Relaxed structures from a DFT study of the aqueous oxidation of the Ge-Ge bond of Ge(GeH3)2F-GeH3 (a cluster model of germanium) by H2O2; 3 further explicit waters, multistep oxidation

They can include metastable forms and fragments. Learned potentials proposed many of the starting structures.

The reactants' complex (1 F, 4 Ge, 17 H and 5 O atoms, singlet), relaxed in B3LYP-D4 in a continuum of water:
27
pbc="F F F"
F 0.499 1.373 -0.296
Ge 1.609 -0.013 0.285
Ge 3.82 0.852 -0.306
Ge 1.147 -0.107 2.69
Ge 0.855 -1.934 -1.032
O -3.35 0.668 -1.277
O -3.485 -0.757 -1.085
O -2.36 -1.034 1.375
O -1.963 1.673 1.022
O -1.022 0.942 -2.573
H 4.879 -0.181 0.121
H 3.907 1.08 -1.827
H 4.074 2.182 0.429
H 0.511 1.225 3.129
H 0.194 -1.27 3.015
H 2.477 -0.314 3.44
H -0.569 -2.35 -0.626
H 0.883 -1.585 -2.532
H 1.827 -3.098 -0.758
H -2.512 0.738 -1.819
H -3.067 -0.903 -0.191
H -1.511 -1.498 1.306
H -2.117 -0.079 1.436
H -2.544 1.49 0.254
H -1.067 1.683 0.635
H -0.706 0.127 -2.991
H -0.409 1.09 -1.823

The products' complex (1 F, 4 Ge, 17 H and 5 O atoms, singlet), relaxed in B3LYP-D4 in a continuum of water:
27
pbc="F F F"
F 0.998 -1.941 -1.307
Ge -0.453 -0.849 -1.069
Ge 0.158 1.308 -2.055
Ge -2.352 -2.209 -1.825
Ge -0.973 -1.806 2.034
O -0.418 -0.635 0.731
O 2.071 0.412 1.559
O -1.195 1.982 1.295
O 3.419 -0.616 -0.641
O 1.307 3.11 1.461
H 0.529 1.067 -3.528
H -1.075 2.223 -1.964
H 1.34 1.92 -1.291
H -2.377 -2.148 -3.361
H -2.166 -3.658 -1.347
H -3.643 -1.608 -1.246
H 0.163 -2.819 2.231
H -1.193 -0.909 3.257
H -2.263 -2.461 1.521
H 1.204 0.038 1.288
H 1.919 1.384 1.54
H -0.956 1.043 1.113
H -1.663 2.27 0.496
H 2.68 -1.144 -0.994
H 3.021 -0.186 0.152
H 0.373 2.795 1.369
H 1.543 3.437 0.58

An intermediate (1 F, 4 Ge, 17 H and 5 O atoms, singlet), relaxed in B3LYP-D4 in a continuum of water:
27
pbc="F F F"
F 0.841 -0.025 -3.513
Ge 0.196 -0.291 -1.67
Ge 1.688 -2.204 -1.399
Ge 0.972 1.917 -0.944
Ge -2.118 -0.553 -2.403
O -0.471 -0.525 0.387
O -1.306 -1.694 0.578
O -1.695 1.449 1.581
O 0.097 1.516 3.304
O 1.281 -0.443 2.317
H 1.612 -3.147 -2.62
H 1.357 -3.031 -0.134
H 3.15 -1.72 -1.272
H 1.737 1.852 0.395
H 1.915 2.526 -2.004
H -0.216 2.887 -0.752
H -3.105 -0.003 -1.353
H -2.339 0.225 -3.721
H -2.481 -2.03 -2.674
H 0.662 -0.543 1.521
H -0.658 -2.418 0.638
H -1.301 0.687 1.043
H -1.661 2.222 0.995
H -0.262 1.291 4.18
H -0.714 1.566 2.61
H 2.145 -0.198 1.949
H 0.673 0.689 2.958
